Relaxed structures from a DFT study of the C11b MoSi2(110) / 7.1 N atoms per nm² / C11b MoSi2(110) junction

They can include metastable forms and reference structures, such as a clean host or a free molecule. Learned potentials proposed many of the starting structures, and made any amorphous part.

The stack (Mo39N5Si78), relaxed in r2SCAN under constraints:
122
Lattice="9.0348 0 0 4.4961 7.8366 0 0 0 35" pbc="T T F"
Si 1.114 0.645 6.5
Si 5.632 0.645 6.5
Mo 3.383 1.959 6.5
Mo 7.9 1.959 6.5
Si 5.651 3.273 6.5
Si 10.169 3.273 6.5
Si 3.362 4.564 6.5
Si 7.88 4.564 6.5
Mo 5.631 5.877 6.5
Mo 10.148 5.877 6.5
Si 7.899 7.191 6.5
Si 12.417 7.191 6.5
Mo 0 0 8.764
Mo 4.517 0 8.764
Si 2.268 1.314 8.764
Si 6.786 1.314 8.764
Si 4.497 2.604 8.764
Si 9.014 2.604 8.764
Mo 2.248 3.918 8.764
Mo 6.765 3.918 8.764
Si 4.517 5.232 8.764
Si 9.034 5.232 8.764
Si 6.745 6.523 8.764
Si 11.262 6.523 8.764
Si 1.123 0.649 11.021
Si 5.633 0.65 11.042
Mo 3.386 1.955 11.008
Mo 7.897 1.953 11.004
Si 5.64 3.268 11.049
Si 10.168 3.271 11.041
Si 3.378 4.566 11.032
Si 7.88 4.563 11.043
Mo 5.627 5.878 11.015
Mo 10.145 5.879 11.002
Si 7.894 7.188 11.042
Si 12.411 7.187 11.034
Mo 11.264 3.899 13.222
Mo 4.507 0.019 13.272
Mo 9.028 0.004 13.252
Si 2.265 1.309 13.293
Si 6.764 1.342 13.31
Si 9.017 2.612 13.273
Mo 6.778 3.914 13.26
Si 9.026 5.223 13.293
Si 6.736 6.519 13.317
Si 11.272 6.485 13.26
Si 4.492 2.641 13.368
Si 4.497 5.204 13.364
Si 12.31 7.335 15.347
Mo 10.12 5.965 15.426
Mo 3.382 1.833 15.525
Si 10.245 3.256 15.474
Si 7.816 4.587 15.543
Mo 5.664 5.918 15.545
Si 1.138 0.672 15.551
Si 5.633 0.656 15.605
Mo 7.98 1.952 15.552
Si 7.89 7.144 15.576
Si 5.483 3.428 15.714
N 3.606 6.109 16.513
N 10.407 4.427 16.841
N 3.971 3.416 16.911
Si 2.98 4.742 17.369
Si 2.288 1.077 17.831
Si 6.878 1.052 17.831
Mo 4.6 7.693 17.809
Mo 7.018 3.721 17.889
Si 9.118 5.183 17.857
Si 6.754 6.288 17.899
Mo 8.994 7.748 17.861
Si 9.082 2.311 17.976
Si 4.771 2.371 18.064
N 1.888 2.678 18.586
N 11.913 5.201 19.021
Si 12.484 6.837 19.869
Si 1.156 0.353 20.14
Si 5.74 0.404 20.105
Si 5.783 3.105 20.122
Si 7.967 6.969 20.111
Mo 3.431 1.75 20.157
Mo 7.977 1.747 20.194
Si 10.181 3.067 20.185
Si 8.001 4.354 20.153
Mo 5.767 5.661 20.242
Mo 10.151 5.692 20.205
Si 3.63 4.255 20.293
Si 2.334 1.088 22.411
Si 6.866 1.073 22.395
Si 4.593 2.375 22.392
Si 9.089 2.374 22.423
Mo 2.332 3.698 22.408
Si 4.603 5.042 22.443
Si 9.108 5.017 22.407
Si 6.838 6.311 22.393
Si 11.37 6.318 22.356
Mo 9.096 7.627 22.417
Mo 6.848 3.689 22.45
Mo 4.583 7.623 22.459
Si 1.196 0.425 24.676
Si 5.714 0.425 24.676
Mo 3.465 1.739 24.676
Mo 7.982 1.739 24.676
Si 5.733 3.053 24.676
Si 10.251 3.053 24.676
Si 3.444 4.343 24.676
Si 7.962 4.343 24.676
Mo 5.713 5.657 24.676
Mo 10.23 5.657 24.676
Si 7.981 6.971 24.676
Si 12.499 6.971 24.676
Si 2.351 1.093 26.94
Si 6.868 1.093 26.94
Si 4.579 2.384 26.94
Si 9.097 2.384 26.94
Mo 2.33 3.698 26.94
Mo 6.848 3.698 26.94
Si 4.599 5.012 26.94
Si 9.116 5.012 26.94
Si 6.827 6.302 26.94
Si 11.345 6.302 26.94
Mo 4.578 7.616 26.94
Mo 9.096 7.616 26.94

The stack (Mo39N5Si78), relaxed in r2SCAN under constraints:
122
Lattice="9.0348 0 0 4.4961 7.8366 0 0 0 35" pbc="T T F"
Si 1.114 0.645 6.5
Si 5.632 0.645 6.5
Mo 3.383 1.959 6.5
Mo 7.9 1.959 6.5
Si 5.651 3.273 6.5
Si 10.169 3.273 6.5
Si 3.362 4.564 6.5
Si 7.88 4.564 6.5
Mo 5.631 5.877 6.5
Mo 10.148 5.877 6.5
Si 7.899 7.191 6.5
Si 12.417 7.191 6.5
Mo 0 0 8.764
Mo 4.517 0 8.764
Si 2.268 1.314 8.764
Si 6.786 1.314 8.764
Si 4.497 2.604 8.764
Si 9.014 2.604 8.764
Mo 2.248 3.918 8.764
Mo 6.765 3.918 8.764
Si 4.517 5.232 8.764
Si 9.034 5.232 8.764
Si 6.745 6.523 8.764
Si 11.262 6.523 8.764
Si 1.106 0.638 11.021
Si 5.638 0.644 11.045
Mo 3.393 1.967 11.004
Mo 7.9 1.96 11.026
Si 5.655 3.274 11.03
Si 10.164 3.273 11.01
Si 3.366 4.569 11.04
Si 7.879 4.564 11.038
Mo 5.635 5.877 11.022
Mo 10.149 5.875 11.035
Si 7.902 7.183 11.027
Si 12.41 7.19 11.018
Mo 9.032 0.007 13.247
Si 2.318 1.315 13.173
Mo 4.506 0.006 13.285
Si 6.784 1.278 13.33
Si 4.523 2.601 13.282
Si 9.008 2.614 13.278
Mo 2.243 3.902 13.28
Mo 6.761 3.908 13.31
Si 9.018 5.227 13.306
Si 4.509 5.263 13.291
Si 6.754 6.528 13.319
Si 11.252 6.527 13.348
Si 1.235 0.906 15.238
Si 3.466 4.47 15.4
Mo 3.377 1.971 15.54
Mo 5.685 5.777 15.532
Mo 10.062 5.827 15.542
Si 5.681 0.625 15.601
Mo 7.888 1.99 15.572
Si 5.669 3.252 15.592
Si 10.105 3.277 15.62
Si 7.891 4.568 15.589
Si 7.913 7.149 15.662
N 4.534 7.704 15.85
N 11.936 5.527 16.626
Si 4.73 7.276 17.502
Si 2.527 1.419 17.842
N 5.588 5.831 17.757
Mo 4.572 0.118 17.853
Si 6.827 1.307 17.941
Si 9.049 2.493 17.949
Si 4.523 2.746 17.906
Mo 11.157 3.918 17.855
Mo 6.62 4.146 17.853
Si 8.834 5.381 17.907
Si 11.05 6.415 17.853
N 0.949 0.832 18.173
N 12.276 7.53 18.252
Si 7.785 7.31 20.003
Si 1.049 0.793 20.068
Si 5.579 0.789 20.145
Si 5.546 3.418 20.143
Si 10.075 3.397 20.123
Si 3.308 4.722 20.081
Si 7.816 4.727 20.132
Mo 5.577 5.971 20.148
Si 12.314 7.358 20.11
Mo 3.33 2.106 20.159
Mo 7.77 2.207 20.226
Mo 10.06 6.001 20.154
Si 6.66 6.687 22.342
Mo 4.428 0.152 22.395
Mo 8.947 0.164 22.403
Si 2.186 1.468 22.378
Si 6.69 1.47 22.403
Si 4.416 2.77 22.39
Si 8.943 2.77 22.398
Mo 6.677 4.087 22.411
Mo 11.207 4.079 22.399
Si 4.43 5.396 22.353
Si 8.941 5.389 22.385
Si 11.176 6.676 22.384
Si 1.027 0.805 24.648
Si 5.545 0.805 24.648
Mo 3.296 2.119 24.648
Mo 7.813 2.119 24.648
Si 5.564 3.433 24.648
Si 10.082 3.433 24.648
Si 3.275 4.724 24.648
Si 7.793 4.724 24.648
Mo 5.544 6.037 24.648
Mo 10.061 6.037 24.648
Si 7.812 7.351 24.648
Si 12.33 7.351 24.648
Mo 4.43 0.16 26.912
Mo 8.948 0.16 26.912
Si 2.181 1.474 26.912
Si 6.699 1.474 26.912
Si 4.41 2.764 26.912
Si 8.927 2.764 26.912
Mo 6.678 4.078 26.912
Mo 11.196 4.078 26.912
Si 4.43 5.392 26.912
Si 8.947 5.392 26.912
Si 6.658 6.683 26.912
Si 11.175 6.683 26.912

The stack (Mo39N5Si78), relaxed in r2SCAN under constraints:
122
Lattice="9.0348 0 0 4.4961 7.8366 0 0 0 35" pbc="T T F"
Si 1.114 0.645 6.5
Si 5.632 0.645 6.5
Mo 3.383 1.959 6.5
Mo 7.9 1.959 6.5
Si 5.651 3.273 6.5
Si 10.169 3.273 6.5
Si 3.362 4.564 6.5
Si 7.88 4.564 6.5
Mo 5.631 5.877 6.5
Mo 10.148 5.877 6.5
Si 7.899 7.191 6.5
Si 12.417 7.191 6.5
Mo 0 0 8.764
Mo 4.517 0 8.764
Si 2.268 1.314 8.764
Si 6.786 1.314 8.764
Si 4.497 2.604 8.764
Si 9.014 2.604 8.764
Mo 2.248 3.918 8.764
Mo 6.765 3.918 8.764
Si 4.517 5.232 8.764
Si 9.034 5.232 8.764
Si 6.745 6.523 8.764
Si 11.262 6.523 8.764
Si 1.12 0.643 11.033
Si 5.632 0.65 11.042
Mo 3.384 1.957 11.007
Mo 7.897 1.953 11.003
Si 10.17 3.272 11.028
Si 3.382 4.57 11.031
Si 7.876 4.564 11.038
Mo 5.63 5.877 11.018
Mo 10.145 5.881 10.999
Si 7.893 7.191 11.04
Si 12.412 7.183 11.038
Si 5.639 3.268 11.06
Si 9.011 2.597 13.238
Mo 11.267 3.908 13.207
Mo 4.507 0.042 13.259
Si 2.274 1.315 13.29
Si 6.77 1.323 13.304
Mo 6.772 3.915 13.275
Si 9.013 5.241 13.26
Si 6.741 6.523 13.327
Si 11.285 6.488 13.283
Mo 13.521 7.822 13.271
Si 4.492 2.639 13.407
Si 4.504 5.202 13.393
Si 10.205 3.374 15.376
Mo 10.066 5.946 15.386
Si 1.149 0.652 15.486
Mo 7.975 1.934 15.517
Si 7.883 4.591 15.542
Si 12.337 7.19 15.499
Si 5.678 0.641 15.593
Mo 3.363 1.826 15.578
Mo 5.75 5.918 15.605
Si 7.929 7.171 15.586
Si 5.589 3.405 15.729
N 10.575 4.408 16.815
N 3.89 6.129 16.812
N 4.094 3.337 16.909
N 1.691 1.652 17.253
Si 3.131 4.681 17.382
Si 9.197 2.416 17.759
Si 9.285 5.225 17.807
Si 7.087 1.113 17.866
Mo 7.174 3.76 17.93
Si 6.964 6.283 17.917
Mo 4.872 7.73 17.903
Mo 9.291 7.712 17.898
Si 4.934 2.399 18.155
Si 2.762 0.925 18.345
N 2.74 4.478 19.042
Si 6.091 0.464 20.146
Si 10.726 3.197 20.09
Mo 8.375 1.848 20.15
Si 6.096 3.144 20.191
Si 8.338 4.426 20.151
Si 8.316 6.989 20.228
Si 12.818 7.048 20.154
Si 1.49 0.451 20.278
Mo 3.859 1.734 20.342
Si 3.932 4.37 20.327
Mo 6.047 5.716 20.29
Mo 10.517 5.78 20.263
Si 7.221 1.172 22.443
Si 9.449 2.477 22.449
Si 9.463 5.097 22.448
Si 2.684 1.162 22.513
Si 4.96 2.459 22.509
Mo 2.688 3.773 22.488
Mo 7.209 3.767 22.499
Si 4.948 5.103 22.526
Si 7.177 6.372 22.462
Si 11.692 6.389 22.46
Mo 4.911 7.699 22.505
Mo 9.445 7.702 22.515
Si 1.548 0.503 24.748
Si 6.065 0.503 24.748
Mo 3.816 1.816 24.748
Mo 8.334 1.816 24.748
Si 6.085 3.13 24.748
Si 10.602 3.13 24.748
Si 3.796 4.421 24.748
Si 8.313 4.421 24.748
Mo 6.064 5.735 24.748
Mo 10.582 5.735 24.748
Si 8.333 7.048 24.748
Si 12.85 7.048 24.748
Si 2.702 1.171 27.012
Si 7.219 1.171 27.012
Si 4.93 2.462 27.012
Si 9.448 2.462 27.012
Mo 2.682 3.775 27.012
Mo 7.199 3.775 27.012
Si 4.95 5.089 27.012
Si 9.467 5.089 27.012
Si 7.179 6.38 27.012
Si 11.696 6.38 27.012
Mo 4.93 7.694 27.012
Mo 9.447 7.694 27.012

The stack (Mo39N5Si78), relaxed in r2SCAN under constraints:
122
Lattice="9.0348 0 0 4.4961 7.8366 0 0 0 35" pbc="T T F"
Si 1.114 0.645 6.5
Si 5.632 0.645 6.5
Mo 3.383 1.959 6.5
Mo 7.9 1.959 6.5
Si 5.651 3.273 6.5
Si 10.169 3.273 6.5
Si 3.362 4.564 6.5
Si 7.88 4.564 6.5
Mo 5.631 5.877 6.5
Mo 10.148 5.877 6.5
Si 7.899 7.191 6.5
Si 12.417 7.191 6.5
Mo 0 0 8.764
Mo 4.517 0 8.764
Si 2.268 1.314 8.764
Si 6.786 1.314 8.764
Si 4.497 2.604 8.764
Si 9.014 2.604 8.764
Mo 2.248 3.918 8.764
Mo 6.765 3.918 8.764
Si 4.517 5.232 8.764
Si 9.034 5.232 8.764
Si 6.745 6.523 8.764
Si 11.262 6.523 8.764
Si 1.116 0.654 11.041
Si 5.638 0.652 11.048
Mo 3.382 1.954 11.005
Mo 7.901 1.962 11.034
Si 5.643 3.266 11.02
Si 10.156 3.261 11.023
Si 3.362 4.557 11.032
Si 7.884 4.562 11.042
Mo 5.632 5.881 11.019
Mo 10.152 5.882 11.003
Si 7.904 7.194 11.028
Si 12.415 7.198 11.024
Mo 2.272 3.922 13.21
Mo 4.507 0.01 13.256
Mo 9.04 0.012 13.315
Si 2.248 1.341 13.3
Si 4.495 2.586 13.304
Mo 6.746 3.914 13.286
Si 4.501 5.227 13.258
Si 9.093 5.201 13.264
Si 6.749 6.531 13.272
Si 11.273 6.544 13.271
Si 6.801 1.334 13.375
Si 9.029 2.625 13.385
Si 7.862 4.767 15.301
Si 3.31 4.435 15.436
Mo 10.177 5.962 15.427
Si 1.212 0.507 15.508
Mo 3.422 1.827 15.51
Mo 5.585 5.822 15.532
Si 12.407 7.175 15.538
Si 5.642 0.603 15.6
Si 5.567 3.196 15.57
Si 7.917 7.149 15.61
Mo 7.906 1.954 15.697
N 1.22 1.793 16.684
N 8.28 3.813 16.676
N 11.282 4.705 16.859
Si 1.856 3.147 17.55
Si 4.453 2.234 17.83
Si 4.637 5.194 17.81
Si 11.223 6.311 17.826
Mo 6.54 3.694 17.91
Si 6.686 6.458 17.924
Mo 9.029 7.484 17.89
Mo 4.393 7.616 17.9
Si 6.776 1.12 17.991
Si 8.73 4.877 18.039
N 3.148 3.048 18.689
N 9.84 3.743 18.777
Si 1.01 0.374 20.113
Si 3.285 4.241 20.129
Si 12.304 6.891 20.133
Si 5.533 0.301 20.178
Si 5.56 2.913 20.227
Mo 5.487 5.564 20.193
Mo 10.055 5.55 20.189
Si 7.768 6.917 20.159
Mo 3.292 1.606 20.298
Mo 7.729 1.634 20.299
Si 9.919 2.834 20.286
Si 7.668 4.253 20.256
Si 2.14 0.959 22.444
Si 6.652 0.963 22.448
Mo 2.112 3.587 22.44
Si 8.909 4.891 22.441
Si 6.621 6.196 22.442
Si 11.149 6.181 22.431
Si 4.367 2.258 22.455
Si 8.873 2.267 22.505
Mo 6.623 3.592 22.5
Si 4.385 4.896 22.451
Mo 4.377 7.497 22.469
Mo 8.901 7.473 22.478
Si 0.986 0.304 24.722
Si 5.504 0.304 24.722
Mo 3.255 1.618 24.722
Mo 7.772 1.618 24.722
Si 5.523 2.932 24.722
Si 10.041 2.932 24.722
Si 3.235 4.223 24.722
Si 7.752 4.223 24.722
Mo 5.503 5.536 24.722
Mo 10.02 5.536 24.722
Si 7.771 6.85 24.722
Si 12.289 6.85 24.722
Si 2.141 0.973 26.986
Si 6.658 0.973 26.986
Si 4.369 2.263 26.986
Si 8.887 2.263 26.986
Mo 2.12 3.577 26.986
Mo 6.638 3.577 26.986
Si 4.389 4.891 26.986
Si 8.906 4.891 26.986
Si 6.617 6.182 26.986
Si 11.135 6.182 26.986
Mo 4.368 7.495 26.986
Mo 8.886 7.495 26.986

The stack (Mo39N5Si78), relaxed in r2SCAN under constraints:
122
Lattice="9.0348 0 0 4.4961 7.8366 0 0 0 35" pbc="T T F"
Si 1.114 0.645 6.5
Si 5.632 0.645 6.5
Mo 3.383 1.959 6.5
Mo 7.9 1.959 6.5
Si 5.651 3.273 6.5
Si 10.169 3.273 6.5
Si 3.362 4.564 6.5
Si 7.88 4.564 6.5
Mo 5.631 5.877 6.5
Mo 10.148 5.877 6.5
Si 7.899 7.191 6.5
Si 12.417 7.191 6.5
Mo 0 0 8.764
Mo 4.517 0 8.764
Si 2.268 1.314 8.764
Si 6.786 1.314 8.764
Si 4.497 2.604 8.764
Si 9.014 2.604 8.764
Mo 2.248 3.918 8.764
Mo 6.765 3.918 8.764
Si 4.517 5.232 8.764
Si 9.034 5.232 8.764
Si 6.745 6.523 8.764
Si 11.262 6.523 8.764
Si 1.118 0.645 11.034
Si 5.627 0.646 11.029
Mo 3.381 1.959 11.005
Mo 7.897 1.958 11.023
Si 5.642 3.272 11.036
Si 10.173 3.269 11.037
Si 3.378 4.572 11.022
Si 7.88 4.568 11.004
Mo 5.628 5.874 11.038
Mo 10.149 5.879 11.002
Si 7.89 7.19 11.049
Si 12.419 7.188 11.043
Mo 4.503 0.035 13.245
Mo 11.26 3.9 13.213
Si 9.008 5.242 13.237
Mo 0.003 0.001 13.318
Si 2.272 1.299 13.32
Si 6.797 1.289 13.286
Si 4.452 2.631 13.282
Si 9.03 2.61 13.271
Mo 6.765 3.915 13.29
Si 11.279 6.483 13.271
Si 4.491 5.225 13.404
Si 6.716 6.52 13.37
Si 5.79 2.96 15.318
Si 10.351 3.207 15.445
Mo 9.999 5.945 15.354
Si 7.886 4.57 15.499
Si 12.294 7.228 15.463
Si 1.185 0.641 15.607
Mo 3.454 1.851 15.558
Mo 8.017 1.952 15.58
Si 7.889 7.189 15.59
Si 5.665 0.58 15.668
Mo 5.653 5.832 15.724
N 5.092 3.848 16.612
N 10.647 4.389 16.686
N 3.818 6.288 16.847
Si 9.173 5.12 17.603
Si 11.759 5.244 17.65
Mo 0.164 0.074 17.942
Si 2.35 1.329 17.898
Si 6.918 1.369 17.944
Mo 7.009 3.964 17.905
Mo 4.663 0.145 17.998
Si 9.124 2.578 18.04
Si 4.618 2.913 18.045
Si 6.872 6.557 18.052
N 10.402 6.121 18.34
N 3.473 4.106 18.714
Si 1.237 0.764 20.194
Mo 3.486 2.118 20.226
Si 8.02 4.726 20.22
Si 12.553 7.283 20.212
Si 5.782 0.805 20.266
Mo 8.013 2.076 20.272
Si 5.823 3.414 20.267
Si 10.22 3.399 20.286
Si 3.538 4.813 20.346
Mo 5.808 6.01 20.336
Si 7.993 7.347 20.27
Mo 10.247 6.068 20.413
Mo 0.13 0.137 22.538
Mo 4.636 0.151 22.544
Si 2.392 1.45 22.51
Si 6.91 1.442 22.528
Si 4.627 2.744 22.511
Si 9.142 2.732 22.513
Mo 2.382 4.042 22.533
Si 9.137 5.353 22.548
Si 6.882 6.66 22.508
Si 11.404 6.676 22.533
Mo 6.896 4.041 22.558
Si 4.662 5.365 22.561
Si 1.242 0.778 24.796
Si 5.759 0.778 24.796
Mo 3.51 2.092 24.796
Mo 8.028 2.092 24.796
Si 5.779 3.405 24.796
Si 10.296 3.405 24.796
Si 3.49 4.696 24.796
Si 8.007 4.696 24.796
Mo 5.758 6.01 24.796
Mo 10.276 6.01 24.796
Si 8.027 7.324 24.796
Si 12.544 7.324 24.796
Mo 0.128 0.133 27.06
Mo 4.645 0.133 27.06
Si 2.396 1.446 27.06
Si 6.913 1.446 27.06
Si 4.625 2.737 27.06
Si 9.142 2.737 27.06
Mo 2.376 4.051 27.06
Mo 6.893 4.051 27.06
Si 4.644 5.365 27.06
Si 9.162 5.365 27.06
Si 6.873 6.655 27.06
Si 11.39 6.655 27.06

The stack (Mo39N5Si78), relaxed in r2SCAN under constraints:
122
Lattice="9.0348 0 0 4.4961 7.8366 0 0 0 35" pbc="T T F"
Si 1.114 0.645 6.5
Si 5.632 0.645 6.5
Mo 3.383 1.959 6.5
Mo 7.9 1.959 6.5
Si 5.651 3.273 6.5
Si 10.169 3.273 6.5
Si 3.362 4.564 6.5
Si 7.88 4.564 6.5
Mo 5.631 5.877 6.5
Mo 10.148 5.877 6.5
Si 7.899 7.191 6.5
Si 12.417 7.191 6.5
Mo 0 0 8.764
Mo 4.517 0 8.764
Si 2.268 1.314 8.764
Si 6.786 1.314 8.764
Si 4.497 2.604 8.764
Si 9.014 2.604 8.764
Mo 2.248 3.918 8.764
Mo 6.765 3.918 8.764
Si 4.517 5.232 8.764
Si 9.034 5.232 8.764
Si 6.745 6.523 8.764
Si 11.262 6.523 8.764
Si 5.633 0.646 11.014
Si 1.127 0.654 11.013
Mo 3.381 1.955 11.025
Mo 7.898 1.965 11.007
Si 5.645 3.272 11.041
Si 10.168 3.272 11.048
Si 3.366 4.563 11.035
Si 7.878 4.564 11.035
Mo 5.632 5.87 11.012
Mo 10.142 5.876 11.01
Si 7.888 7.186 11.04
Si 12.417 7.187 11.042
Mo 13.516 7.815 13.211
Si 6.774 1.312 13.253
Si 4.5 2.611 13.318
Si 9.034 2.57 13.3
Mo 6.759 3.935 13.282
Mo 11.285 3.925 13.288
Si 4.499 5.224 13.331
Si 9.033 5.21 13.283
Si 6.699 6.549 13.316
Si 11.267 6.508 13.274
Mo 9.008 7.822 13.271
Si 2.242 1.317 13.36
Mo 7.819 1.992 15.441
Si 7.984 7.003 15.389
Si 12.492 7.243 15.382
Si 5.665 0.652 15.508
Si 10.168 3.19 15.519
Mo 3.451 1.963 15.557
Si 5.631 3.265 15.592
Si 7.908 4.521 15.601
Mo 5.644 5.826 15.598
Mo 10.185 5.877 15.564
Si 3.401 4.517 15.702
N 2.727 0.118 16.589
Si 4.839 7.223 17.467
Si 9.193 2.35 17.602
Si 6.868 0.949 17.662
Mo 4.611 0.031 17.859
Si 2.507 1.304 17.903
Si 4.46 2.766 17.947
Mo 11.141 3.816 17.894
Mo 6.638 4.143 17.9
N 5.694 5.792 17.886
Si 11.062 6.223 17.917
Si 8.919 5.202 17.953
N 0.896 0.803 18.234
N 12.345 7.338 18.233
N 7.668 2.276 18.397
Si 3.306 4.633 20.08
Si 0.992 0.73 20.152
Si 5.589 0.694 20.173
Mo 3.32 1.986 20.218
Si 5.52 3.333 20.245
Si 10.063 3.283 20.216
Mo 10.051 5.906 20.238
Si 7.792 7.234 20.173
Si 12.325 7.253 20.169
Si 7.811 4.656 20.254
Mo 5.569 5.893 20.277
Mo 7.762 2.087 20.45
Mo 4.419 0.044 22.5
Mo 8.942 0.051 22.542
Si 6.664 1.338 22.524
Si 2.177 1.357 22.466
Si 4.404 2.661 22.474
Si 8.956 2.666 22.529
Mo 6.664 3.983 22.516
Mo 11.2 3.97 22.496
Si 4.413 5.292 22.451
Si 8.937 5.286 22.484
Si 6.647 6.589 22.463
Si 11.179 6.568 22.466
Si 1.023 0.697 24.755
Si 5.54 0.697 24.755
Mo 3.291 2.011 24.755
Mo 7.808 2.011 24.755
Si 5.56 3.324 24.755
Si 10.077 3.324 24.755
Si 3.271 4.615 24.755
Si 7.788 4.615 24.755
Mo 5.539 5.929 24.755
Mo 10.057 5.929 24.755
Si 7.808 7.243 24.755
Si 12.325 7.243 24.755
Mo 4.426 0.052 27.019
Mo 8.943 0.052 27.019
Si 2.177 1.365 27.019
Si 6.694 1.365 27.019
Si 4.405 2.656 27.019
Si 8.923 2.656 27.019
Mo 6.674 3.97 27.019
Mo 11.191 3.97 27.019
Si 4.425 5.284 27.019
Si 8.942 5.284 27.019
Si 6.653 6.574 27.019
Si 11.171 6.574 27.019

The stack (Mo39N5Si78), relaxed in r2SCAN under constraints:
122
Lattice="9.0348 0 0 4.4961 7.8366 0 0 0 35" pbc="T T F"
Si 1.114 0.645 6.5
Si 5.632 0.645 6.5
Mo 3.383 1.959 6.5
Mo 7.9 1.959 6.5
Si 5.651 3.273 6.5
Si 10.169 3.273 6.5
Si 3.362 4.564 6.5
Si 7.88 4.564 6.5
Mo 5.631 5.877 6.5
Mo 10.148 5.877 6.5
Si 7.899 7.191 6.5
Si 12.417 7.191 6.5
Mo 0 0 8.764
Mo 4.517 0 8.764
Si 2.268 1.314 8.764
Si 6.786 1.314 8.764
Si 4.497 2.604 8.764
Si 9.014 2.604 8.764
Mo 2.248 3.918 8.764
Mo 6.765 3.918 8.764
Si 4.517 5.232 8.764
Si 9.034 5.232 8.764
Si 6.745 6.523 8.764
Si 11.262 6.523 8.764
Si 1.116 0.648 11.042
Si 5.638 0.646 11.039
Mo 3.385 1.959 11.003
Mo 7.902 1.962 11.03
Si 5.652 3.272 11.019
Si 10.157 3.267 11.027
Si 3.36 4.566 11.04
Si 7.89 4.566 11.044
Mo 5.635 5.878 11.02
Mo 10.147 5.879 11.004
Si 7.899 7.19 11.027
Si 12.411 7.189 11.028
Mo 2.265 3.931 13.224
Mo 9.014 7.817 13.243
Si 6.792 1.314 13.329
Si 2.262 1.366 13.287
Si 4.519 2.598 13.259
Mo 6.768 3.927 13.3
Si 4.502 5.222 13.281
Si 9.078 5.208 13.317
Si 6.755 6.529 13.287
Si 11.258 6.527 13.298
Mo 4.494 7.83 13.293
Si 9.034 2.611 13.354
Si 1.257 0.552 15.403
Mo 3.508 1.909 15.417
Si 7.869 4.732 15.441
Si 5.616 3.28 15.516
Si 3.213 4.501 15.519
Mo 10.115 6.021 15.528
Si 12.353 7.139 15.546
Si 5.634 0.668 15.581
Mo 7.842 1.916 15.642
Mo 5.568 5.879 15.566
Si 7.899 7.253 15.638
N 9.725 1.554 16.689
N 8.431 3.603 16.668
N 2.835 3.283 16.845
Si 10.144 3.175 17.353
N 10.234 4.969 17.461
Si 6.594 6.771 17.846
Mo 13.311 7.831 17.83
Mo 4.47 0.157 17.899
Si 6.671 1.431 17.926
Si 4.213 2.719 17.885
Mo 6.64 4.022 17.873
Si 4.513 5.355 17.899
Si 11.108 6.522 17.961
Si 8.761 5.584 18.168
N 10.15 2.63 19.108
Si 1.033 0.838 19.917
Mo 7.847 2.196 20.142
Si 5.542 3.449 20.128
Si 3.26 4.798 20.147
Si 7.748 7.454 20.142
Si 5.522 0.914 20.167
Mo 3.285 2.197 20.208
Si 7.737 4.761 20.2
Mo 5.533 6.054 20.175
Si 12.314 7.385 20.152
Mo 10.016 6.179 20.325
Si 9.981 3.761 20.395
Mo 4.406 0.248 22.447
Mo 8.946 0.233 22.432
Si 2.151 1.537 22.406
Si 6.704 1.54 22.402
Si 4.39 2.842 22.417
Si 4.415 5.455 22.422
Si 6.632 6.759 22.412
Si 8.915 2.813 22.45
Mo 6.661 4.136 22.458
Mo 11.182 4.156 22.485
Si 8.899 5.483 22.487
Si 11.18 6.783 22.475
Si 1.014 0.88 24.706
Si 5.531 0.88 24.706
Mo 3.282 2.194 24.706
Mo 7.8 2.194 24.706
Si 5.551 3.508 24.706
Si 10.068 3.508 24.706
Si 3.262 4.798 24.706
Si 7.779 4.798 24.706
Mo 5.53 6.112 24.706
Mo 10.048 6.112 24.706
Si 7.799 7.426 24.706
Si 12.316 7.426 24.706
Mo 4.417 0.235 26.97
Mo 8.934 0.235 26.97
Si 2.168 1.549 26.97
Si 6.685 1.549 26.97
Si 4.396 2.839 26.97
Si 8.914 2.839 26.97
Mo 6.665 4.153 26.97
Mo 11.182 4.153 26.97
Si 4.416 5.467 26.97
Si 8.933 5.467 26.97
Si 6.644 6.758 26.97
Si 11.162 6.758 26.97
